Relaxed structures from a DFT study of these cases:
- Ta in place of one Mo atom in the top plane of the stepped Mo(321) surface
- Ta in place of one Mo atom 0.7 Å below the stepped Mo(321) surface
- Ta in place of one Mo atom 2.3 Å below the stepped Mo(321) surface
- Ta in place of one Mo atom 4.0 Å below the stepped Mo(321) surface

They can include metastable forms, forms that only their symmetry keeps from distorting, and reference structures, such as a clean host or a free molecule. Many lattices were held, and may come from another functional. Learned potentials proposed many of the starting structures, and made any amorphous part.

A slab (38 Mo and 1 Ta atoms), relaxed in rev-vdW-DF2 with the first 12 atoms held:
39
Lattice="8.1806 0 0 -3.6358 6.802 0 0 0 23.6" pbc="T T F"
Mo 0.909 1.943 5.5
Mo 3.636 1.943 5.5
Mo 6.363 1.943 5.5
Mo 0 4.373 6.341
Mo 2.727 4.373 6.341
Mo 5.454 4.373 6.341
Mo 0 0 7.183
Mo 2.727 0 7.183
Mo 5.454 0 7.183
Mo -0.909 2.429 8.025
Mo 1.818 2.429 8.025
Mo 4.545 2.429 8.025
Mo -1.851 4.844 8.808
Mo 0.876 4.845 8.808
Mo 3.605 4.845 8.809
Mo 0.878 0.469 9.681
Mo 3.608 0.467 9.684
Mo 6.333 0.466 9.681
Mo -0.013 2.905 10.517
Mo 2.712 2.905 10.525
Mo 5.442 2.908 10.525
Mo -0.903 5.34 11.369
Mo 1.828 5.337 11.372
Mo 4.552 5.339 11.378
Mo 1.823 0.964 12.225
Mo 4.55 0.954 12.228
Mo 7.28 0.957 12.232
Mo 3.632 3.393 13.049
Mo 6.356 3.384 13.041
Mo 0.894 3.396 13.064
Mo -2.749 5.816 13.93
Mo -0.019 5.832 13.903
Mo 2.696 5.816 13.917
Mo -0.068 1.412 14.646
Mo 2.652 1.422 14.638
Mo 5.388 1.435 14.652
Mo 1.775 3.843 15.372
Mo 4.493 3.841 15.378
Ta -0.969 3.848 15.474

A slab (38 Mo and 1 Ta atoms), relaxed in rev-vdW-DF2 with the first 12 atoms held:
39
Lattice="8.1806 0 0 -3.6358 6.802 0 0 0 23.6" pbc="T T F"
Mo 0.909 1.943 5.5
Mo 3.636 1.943 5.5
Mo 6.363 1.943 5.5
Mo 0 4.373 6.341
Mo 2.727 4.373 6.341
Mo 5.454 4.373 6.341
Mo 0 0 7.183
Mo 2.727 0 7.183
Mo 5.454 0 7.183
Mo -0.909 2.429 8.025
Mo 1.818 2.429 8.025
Mo 4.545 2.429 8.025
Mo -1.852 4.846 8.806
Mo 0.877 4.845 8.81
Mo 3.6 4.845 8.81
Mo 0.88 0.467 9.679
Mo 3.607 0.465 9.684
Mo 6.335 0.469 9.682
Mo -0.016 2.911 10.518
Mo 2.711 2.906 10.518
Mo 5.437 2.91 10.522
Mo -0.904 5.339 11.369
Mo 1.82 5.331 11.377
Mo 4.551 5.335 11.371
Mo 1.816 0.963 12.237
Mo 4.55 0.962 12.217
Mo 7.271 0.958 12.223
Mo 3.634 3.398 13.049
Mo -1.806 3.386 13.062
Mo 0.906 3.392 13.052
Mo -2.746 5.805 13.896
Mo -0.022 5.818 13.918
Mo 2.697 5.827 13.917
Mo 2.685 1.432 14.639
Mo 5.357 1.437 14.637
Ta -0.078 1.41 14.741
Mo 1.768 3.837 15.379
Mo -0.955 3.89 15.397
Mo 4.492 3.867 15.376

A slab (38 Mo and 1 Ta atoms), relaxed in rev-vdW-DF2 with the first 12 atoms held:
39
Lattice="8.1806 0 0 -3.6358 6.802 0 0 0 23.6" pbc="T T F"
Mo 0.909 1.943 5.5
Mo 3.636 1.943 5.5
Mo 6.363 1.943 5.5
Mo 0 4.373 6.341
Mo 2.727 4.373 6.341
Mo 5.454 4.373 6.341
Mo 0 0 7.183
Mo 2.727 0 7.183
Mo 5.454 0 7.183
Mo -0.909 2.429 8.025
Mo 1.818 2.429 8.025
Mo 4.545 2.429 8.025
Mo -1.853 4.847 8.807
Mo 0.876 4.845 8.805
Mo 3.6 4.846 8.81
Mo 0.88 0.468 9.679
Mo 3.605 0.463 9.684
Mo 6.333 0.465 9.68
Mo -0.01 2.904 10.521
Mo 2.71 2.905 10.521
Mo 5.43 2.901 10.516
Mo 1.822 5.338 11.377
Mo 4.543 5.345 11.382
Mo -0.897 5.352 11.365
Mo 7.283 0.943 12.227
Mo 1.825 0.952 12.237
Mo 4.55 0.956 12.239
Mo 0.927 3.389 13.058
Mo 3.61 3.39 13.063
Ta 6.36 3.393 13.053
Mo -2.764 5.818 13.946
Mo -0.027 5.798 13.945
Mo 2.694 5.815 13.939
Mo -0.077 1.44 14.653
Mo 2.65 1.427 14.651
Mo 5.367 1.411 14.665
Mo 1.759 3.838 15.418
Mo 4.503 3.835 15.381
Mo -0.873 3.856 15.446

A slab (38 Mo and 1 Ta atoms), relaxed in rev-vdW-DF2 with the first 12 atoms held:
39
Lattice="8.1806 0 0 -3.6358 6.802 0 0 0 23.6" pbc="T T F"
Mo 0.909 1.943 5.5
Mo 3.636 1.943 5.5
Mo 6.363 1.943 5.5
Mo 0 4.373 6.341
Mo 2.727 4.373 6.341
Mo 5.454 4.373 6.341
Mo 0 0 7.183
Mo 2.727 0 7.183
Mo 5.454 0 7.183
Mo -0.909 2.429 8.025
Mo 1.818 2.429 8.025
Mo 4.545 2.429 8.025
Mo -1.849 4.845 8.809
Mo 0.874 4.846 8.807
Mo 3.599 4.842 8.801
Mo 0.89 0.48 9.675
Mo 3.608 0.468 9.681
Mo 6.331 0.469 9.685
Mo -0.013 2.905 10.527
Mo 2.711 2.908 10.53
Mo 5.446 2.888 10.522
Mo -0.885 5.338 11.39
Mo 1.801 5.337 11.384
Ta 4.548 5.337 11.384
Mo 1.828 0.959 12.237
Mo 4.552 0.958 12.24
Mo 7.275 0.973 12.244
Mo 0.911 3.39 13.069
Mo 3.634 3.375 13.08
Mo 6.368 3.385 13.072
Mo -0.024 5.814 13.944
Mo 2.704 5.815 13.939
Mo -2.751 5.817 13.964
Mo -0.07 1.435 14.658
Mo 2.662 1.439 14.652
Mo 5.383 1.427 14.66
Mo -0.942 3.836 15.399
Mo 1.777 3.845 15.399
Mo 4.514 3.833 15.407
